Relaxed structures from a DFT study of these cases:
- interstitial H in V2AlC (P63/mmc)
- a neutral Al vacancy in V2AlC (P63/mmc)
- H trapped at a vacancy of Al in V2AlC (P63/mmc)
- a neutral C vacancy in V2AlC (P63/mmc)
- H trapped at a vacancy of C in V2AlC (P63/mmc)
- a neutral V vacancy in V2AlC (P63/mmc)
- H trapped at a vacancy of V in V2AlC (P63/mmc)
- H migration by the interstitial mechanism in V2AlC (P63/mmc)

They can include metastable forms, forms that only their symmetry keeps from distorting, and reference structures, such as a clean host or a free molecule. Many lattices were held, and may come from another functional. Learned potentials proposed many of the starting structures, and made any amorphous part.

A supercell (32 Al, 32 C and 63 V atoms), relaxed in r2SCAN:
127
Lattice="11.5519 0 0 5.776 10.0042 0 0 0 13.1198" pbc="T T T"
C 0.012 0.008 0.012
C 5.762 0.007 0.01
C 4.346 2.51 0.021
C 10.105 2.505 0
C 12.98 2.509 0.023
C 2.887 4.987 0.01
C 5.778 5.002 -0.001
C 11.547 5.002 0
C 7.221 7.5 0
C 10.105 7.5 0
C 8.662 9.988 0.023
V 5.757 1.688 1.11
V 8.663 1.672 1.129
V 11.568 1.689 1.111
V 4.339 4.142 1.11
V 12.986 4.144 1.113
V 7.226 4.173 1.133
V 10.102 4.173 1.133
V 5.779 6.667 1.129
V 8.665 6.663 1.133
V 11.547 6.668 1.129
V 14.438 6.67 1.124
V 7.247 9.175 1.111
V 10.081 9.175 1.113
V 12.995 9.169 1.124
V 15.883 9.171 1.126
Al 7.217 0.838 3.279
Al 10.112 0.839 3.28
Al 1.475 0.852 3.256
Al 4.302 0.851 3.254
Al 2.888 3.301 3.254
Al 5.761 3.327 3.271
Al 8.665 3.335 3.28
Al 11.568 3.328 3.272
Al 4.334 5.832 3.279
Al 7.22 5.837 3.28
Al 10.11 5.838 3.28
Al 12.994 5.833 3.279
Al 5.782 8.338 3.28
Al 11.548 8.338 3.279
Al 14.44 8.337 3.277
Al 8.666 8.355 3.272
V 2.887 1.667 5.403
V 5.779 1.666 5.433
V 8.664 1.665 5.432
V 11.549 1.665 5.433
V 4.331 4.172 5.432
V 7.216 4.167 5.427
V 10.111 4.167 5.427
V 12.996 4.172 5.432
V 5.773 6.671 5.432
V 8.664 6.674 5.427
V 11.554 6.671 5.432
V 14.44 6.669 5.428
V 7.216 9.169 5.433
V 10.111 9.17 5.432
V 12.995 9.172 5.428
V 15.885 9.171 5.426
C -0.001 0 6.562
C 2.887 0.002 6.553
C 5.775 0 6.562
C 8.663 -0.001 6.56
C 1.445 2.5 6.553
C 4.329 2.5 6.553
C 7.218 2.501 6.56
C 10.108 2.5 6.56
C 2.887 5.002 6.562
C 5.774 5.002 6.56
C 8.663 5.002 6.554
C 11.552 5.001 6.56
C 7.219 7.505 6.56
C 10.107 7.505 6.56
C 12.996 7.504 6.56
C 15.882 7.504 6.56
V 1.447 0.836 7.688
V 4.327 0.836 7.688
V 7.218 0.833 7.692
V 10.107 0.833 7.692
V 2.887 3.33 7.688
V 5.774 3.334 7.693
V 8.663 3.334 7.686
V 11.551 3.334 7.693
V 4.33 5.835 7.692
V 7.218 5.836 7.686
V 10.107 5.835 7.686
V 12.995 5.835 7.692
V 5.774 8.337 7.692
V 8.663 8.337 7.693
V 11.55 8.337 7.692
V 14.438 8.337 7.691
Al 2.885 1.666 9.843
Al 5.764 1.663 9.846
Al 8.661 1.668 9.842
Al 11.559 1.663 9.847
Al 4.321 4.161 9.846
Al 7.224 4.172 9.833
Al 10.099 4.171 9.833
Al 13 4.16 9.846
Al 5.775 6.667 9.842
Al 8.662 6.662 9.833
Al 11.547 6.667 9.841
Al 14.437 6.668 9.842
Al 7.22 9.18 9.847
Al 10.103 9.179 9.846
Al 12.993 9.17 9.842
Al 15.881 9.17 9.842
V 7.208 0.833 11.993
V 10.116 0.833 11.993
V 1.481 0.856 12.039
V 4.291 0.855 12.038
V 2.885 3.29 12.038
V 5.8 3.349 11.969
V 8.664 3.338 11.986
V 11.526 3.35 11.97
V 4.325 5.827 11.993
V 7.222 5.835 11.987
V 10.104 5.834 11.984
V 12.999 5.826 11.992
V 5.779 8.345 11.993
V 8.663 8.309 11.97
V 11.545 8.345 11.992
V 14.438 8.336 11.992
C 8.662 0.002 13.118
C 7.22 2.505 13.118
C 8.663 5.002 13.117
C 4.332 7.502 13.117
C 12.992 7.502 13.117

A supercell (32 Al, 32 C, 1 H and 63 V atoms), relaxed in r2SCAN:
128
Lattice="11.5519 0 0 5.776 10.0042 0 0 0 13.1198" pbc="T T T"
C 0.012 0.005 0.009
C 5.763 0.005 0.008
C 7.221 7.499 -0.001
C 10.105 7.5 -0.001
C 8.663 9.986 0.022
V 5.76 1.683 1.105
V 8.663 1.67 1.127
V 11.566 1.684 1.106
V 4.333 4.135 1.105
V 12.993 4.137 1.109
V 7.221 4.173 1.129
V 10.108 4.173 1.129
V 5.779 6.663 1.126
V 8.665 6.663 1.131
V 11.548 6.664 1.126
V 14.439 6.661 1.127
V 7.248 9.177 1.112
V 10.081 9.177 1.114
V 12.996 9.166 1.124
V 15.883 9.167 1.125
H 2.887 3.183 1.681
Al 1.471 0.841 3.263
Al 4.307 0.84 3.262
Al 7.218 0.836 3.278
Al 10.111 0.837 3.279
Al 5.769 3.321 3.271
Al 8.665 3.334 3.277
Al 11.562 3.323 3.271
Al 4.337 5.839 3.278
Al 7.222 5.837 3.279
Al 10.109 5.837 3.279
Al 12.991 5.84 3.278
Al 5.784 8.339 3.278
Al 11.547 8.339 3.278
Al 14.44 8.336 3.276
Al 8.666 8.353 3.272
Al 2.888 3.32 3.377
V 2.888 1.66 5.408
V 5.781 1.664 5.436
V 8.664 1.665 5.431
V 11.546 1.664 5.436
V 4.338 4.176 5.439
V 7.216 4.165 5.426
V 10.112 4.165 5.427
V 12.99 4.176 5.439
V 5.773 6.669 5.431
V 8.664 6.672 5.427
V 11.554 6.669 5.431
V 14.44 6.67 5.431
V 7.216 9.167 5.434
V 10.111 9.167 5.433
V 12.995 9.17 5.427
V 15.885 9.17 5.426
C 2.887 -0.001 6.556
C 1.444 2.499 6.555
C 4.33 2.499 6.555
C 7.219 2.499 6.561
C 10.108 2.499 6.561
C 2.887 5.002 6.564
C 5.777 5.002 6.565
C 8.663 5.001 6.553
C 11.55 5.002 6.565
C 7.219 7.503 6.56
C 10.107 7.503 6.56
C 12.996 7.503 6.561
C 15.883 7.503 6.561
C 5.775 10.003 6.562
C 11.552 10.003 6.562
C 14.439 10.002 6.56
V 1.446 0.834 7.689
V 4.328 0.834 7.689
V 7.219 0.831 7.692
V 10.107 0.831 7.692
V 2.887 3.329 7.688
V 5.775 3.333 7.695
V 8.663 3.334 7.686
V 11.55 3.333 7.695
V 4.33 5.835 7.693
V 7.22 5.835 7.686
V 10.105 5.835 7.687
V 12.995 5.835 7.693
V 5.774 8.336 7.692
V 8.662 8.335 7.693
V 11.551 8.336 7.691
V 14.439 8.336 7.691
Al 2.885 1.662 9.839
Al 5.765 1.661 9.845
Al 8.661 1.668 9.841
Al 11.559 1.662 9.846
Al 4.325 4.162 9.843
Al 7.226 4.172 9.832
Al 10.098 4.172 9.833
Al 12.997 4.162 9.843
Al 5.777 6.668 9.84
Al 8.661 6.664 9.832
Al 11.545 6.668 9.84
Al 14.438 6.669 9.841
Al 7.22 9.178 9.845
Al 10.103 9.177 9.844
Al 12.993 9.168 9.841
Al 15.881 9.168 9.841
V 7.21 0.831 11.992
V 10.115 0.831 11.992
V 1.483 0.852 12.034
V 4.29 0.851 12.032
V 2.886 3.295 12.01
V 5.8 3.35 11.969
V 8.663 3.337 11.985
V 11.527 3.352 11.97
V 4.33 5.83 11.99
V 7.224 5.835 11.984
V 10.101 5.835 11.981
V 12.996 5.829 11.989
V 5.78 8.344 11.992
V 8.664 8.311 11.97
V 11.544 8.345 11.991
V 14.438 8.334 11.992
C 8.663 0 13.118
C 4.36 2.508 13.114
C 7.221 2.504 13.116
C 10.104 2.505 13.118
C 12.967 2.508 13.115
C 2.887 4.994 13.11
C 5.788 5.007 13.105
C 8.663 5.001 13.118
C 11.538 5.008 13.106
C 4.333 7.5 13.118
C 12.993 7.5 13.117

A supercell (32 Al, 32 C, 1 H and 63 V atoms), relaxed in r2SCAN:
128
Lattice="11.5519 0 0 5.776 10.0042 0 0 0 13.1198" pbc="T T T"
C 0.012 0.007 0.01
C 5.758 0.011 0.013
C 8.66 0.001 -0.001
C 7.218 2.502 0
C 10.104 2.503 0
C 12.98 2.507 0.017
C 2.888 4.98 0.013
C 5.777 4.999 0
C 4.331 7.498 -0.001
C 7.22 7.497 0
C 12.993 7.501 -0.001
C 8.661 9.986 0.017
V 5.73 1.704 1.119
V 8.66 1.671 1.127
V 11.571 1.688 1.111
V 4.341 4.109 1.119
V 12.984 4.138 1.111
V 7.22 4.168 1.131
V 10.102 4.173 1.13
V 5.777 6.663 1.127
V 8.666 6.661 1.13
V 11.548 6.667 1.127
V 14.44 6.661 1.126
V 7.248 9.176 1.111
V 10.076 9.175 1.111
V 12.989 9.174 1.126
V 15.883 9.169 1.123
H 4.406 2.543 2.114
Al 4.306 0.793 3.287
Al 7.216 0.841 3.276
Al 10.114 0.835 3.277
Al 1.482 0.855 3.251
Al 2.841 3.332 3.287
Al 8.678 3.337 3.28
Al 11.562 3.327 3.271
Al 5.82 3.359 3.301
Al 4.336 5.828 3.276
Al 7.229 5.846 3.28
Al 10.111 5.837 3.281
Al 12.987 5.837 3.279
Al 5.781 8.34 3.277
Al 8.663 8.349 3.271
Al 11.548 8.328 3.279
Al 14.44 8.336 3.274
V 2.89 1.668 5.396
V 5.779 1.669 5.426
V 8.663 1.667 5.428
V 11.55 1.666 5.43
V 4.335 4.169 5.426
V 7.227 4.172 5.436
V 10.113 4.168 5.432
V 12.988 4.177 5.44
V 5.775 6.668 5.428
V 8.666 6.673 5.432
V 11.554 6.67 5.436
V 14.439 6.667 5.424
V 7.218 9.168 5.43
V 10.112 9.158 5.44
V 12.994 9.171 5.424
V 15.884 9.17 5.423
C 4.33 2.5 6.549
C -0.001 -0.001 6.558
C 2.888 0.002 6.551
C 5.776 0 6.559
C 1.446 2.499 6.551
C 7.219 2.5 6.56
C 10.109 2.499 6.559
C 2.889 5.001 6.559
C 5.775 5.001 6.56
C 8.666 5.003 6.562
C 11.551 5.002 6.568
C 4.331 7.502 6.555
C 7.219 7.505 6.559
C 10.108 7.502 6.568
C 12.998 7.504 6.559
C 14.439 10.003 6.555
V 1.446 0.834 7.685
V 4.328 0.836 7.684
V 7.219 0.831 7.689
V 10.107 0.831 7.689
V 2.888 3.329 7.684
V 5.774 3.333 7.691
V 8.665 3.331 7.688
V 11.551 3.331 7.694
V 4.33 5.835 7.689
V 7.217 5.837 7.688
V 10.107 5.835 7.692
V 12.998 5.836 7.694
V 5.773 8.336 7.689
V 8.661 8.337 7.694
V 11.553 8.337 7.694
V 14.44 8.336 7.688
Al 2.881 1.663 9.836
Al 5.767 1.66 9.841
Al 8.661 1.666 9.841
Al 11.558 1.661 9.845
Al 4.321 4.163 9.841
Al 7.229 4.173 9.829
Al 10.1 4.169 9.834
Al 12.996 4.162 9.841
Al 5.774 6.666 9.841
Al 8.661 6.661 9.834
Al 11.55 6.667 9.842
Al 14.439 6.668 9.842
Al 7.218 9.178 9.845
Al 10.104 9.173 9.841
Al 12.995 9.169 9.842
Al 15.881 9.169 9.841
V 4.291 0.84 12.019
V 7.206 0.833 11.994
V 10.114 0.832 11.992
V 1.478 0.853 12.034
V 2.873 3.295 12.019
V 8.665 3.336 11.986
V 11.527 3.347 11.967
V 5.806 3.352 11.956
V 4.324 5.823 11.994
V 7.222 5.835 11.986
V 10.105 5.834 11.981
V 12.999 5.826 11.991
V 5.778 8.342 11.992
V 8.663 8.308 11.967
V 11.546 8.344 11.991
V 14.437 8.335 11.995
C 4.361 2.517 13.043
C 8.663 5.001 13.115
C 11.548 5.002 13.117
C 10.106 7.499 13.117

A supercell (32 Al, 32 C, 1 H and 63 V atoms), relaxed in r2SCAN:
128
Lattice="11.5519 0 0 5.776 10.0042 0 0 0 13.1198" pbc="T T T"
C 5.767 0.001 0.007
C 8.659 -0.001 0.004
C 7.22 2.502 0.001
C 10.107 2.5 0.006
C 2.884 4.994 0.007
C 5.776 5.002 0
C 11.544 5.005 0.003
C 7.218 7.503 0.006
C 10.106 7.496 0.003
C 12.991 7.501 0.001
C 15.88 7.5 0.004
C 17.324 10.002 0.001
V 5.763 1.676 1.122
V 8.657 1.668 1.133
V 11.55 1.677 1.101
V 12.991 4.146 1.126
V 4.332 4.154 1.122
V 7.221 4.169 1.132
V 10.098 4.177 1.134
V 5.773 6.664 1.133
V 8.666 6.657 1.134
V 11.548 6.668 1.129
V 14.435 6.668 1.131
V 7.227 9.165 1.101
V 10.086 9.178 1.126
V 12.992 9.168 1.131
V 15.88 9.169 1.132
Al 2.858 1.651 1.19
Al 4.309 0.83 3.324
Al 7.23 0.833 3.283
Al 10.174 0.84 3.274
Al 2.873 3.318 3.324
Al 5.774 3.334 3.278
Al 8.666 3.336 3.28
Al 11.567 3.287 3.274
Al 4.335 5.845 3.283
Al 7.222 5.838 3.28
Al 10.112 5.838 3.281
Al 12.989 5.834 3.28
Al 11.547 8.333 3.28
Al 14.448 8.342 3.28
Al 5.814 8.391 3.274
Al 8.63 8.375 3.274
H 1.468 0.848 4.517
V 2.887 1.667 5.436
V 5.784 1.669 5.442
V 8.671 1.665 5.429
V 11.568 1.663 5.421
V 4.337 4.176 5.442
V 7.219 4.168 5.431
V 10.114 4.168 5.427
V 12.995 4.176 5.435
V 5.777 6.677 5.429
V 8.666 6.676 5.427
V 11.554 6.671 5.433
V 14.439 6.67 5.43
V 7.223 9.188 5.421
V 10.113 9.167 5.435
V 12.995 9.171 5.43
V 15.881 9.17 5.427
C 5.778 0.001 6.564
C 8.664 0 6.558
C 4.341 2.507 6.566
C 7.225 2.501 6.561
C 10.109 2.502 6.556
C 12.998 2.508 6.563
C 2.889 5.004 6.564
C 5.778 5.007 6.561
C 8.666 5.004 6.554
C 11.552 5.003 6.561
C 4.332 7.504 6.558
C 7.221 7.505 6.556
C 10.108 7.503 6.562
C 12.997 7.504 6.561
C 8.671 10.003 6.563
C 17.325 10.003 6.558
V 1.444 0.834 7.696
V 4.333 0.835 7.691
V 7.223 0.832 7.692
V 10.11 0.834 7.685
V 2.889 3.336 7.691
V 5.78 3.337 7.694
V 8.668 3.334 7.685
V 11.552 3.333 7.687
V 4.332 5.84 7.692
V 7.221 5.84 7.685
V 10.108 5.836 7.688
V 12.995 5.837 7.693
V 5.777 8.339 7.685
V 8.662 8.338 7.687
V 11.553 8.336 7.693
V 14.44 8.338 7.69
Al 2.885 1.666 9.837
Al 5.773 1.665 9.843
Al 8.66 1.667 9.84
Al 11.546 1.667 9.839
Al 4.328 4.168 9.844
Al 7.224 4.171 9.837
Al 10.1 4.171 9.834
Al 12.993 4.166 9.841
Al 5.773 6.667 9.84
Al 8.661 6.662 9.834
Al 11.548 6.668 9.842
Al 14.437 6.669 9.842
Al 7.216 9.166 9.839
Al 10.104 9.169 9.841
Al 12.994 9.168 9.842
Al 15.88 9.169 9.838
V 1.446 0.835 11.987
V 4.315 0.836 11.998
V 7.211 0.833 11.994
V 10.104 0.83 11.991
V 2.881 3.32 11.998
V 5.783 3.339 11.983
V 8.661 3.334 11.991
V 11.533 3.346 11.975
V 4.326 5.83 11.994
V 7.217 5.834 11.991
V 10.103 5.833 11.986
V 12.995 5.828 11.994
V 5.77 8.336 11.991
V 8.664 8.315 11.975
V 11.544 8.34 11.994
V 14.434 8.334 11.993
C 4.349 2.511 13.118
C 12.96 2.511 13.102
C 8.66 5 13.118
C 8.654 9.969 13.102
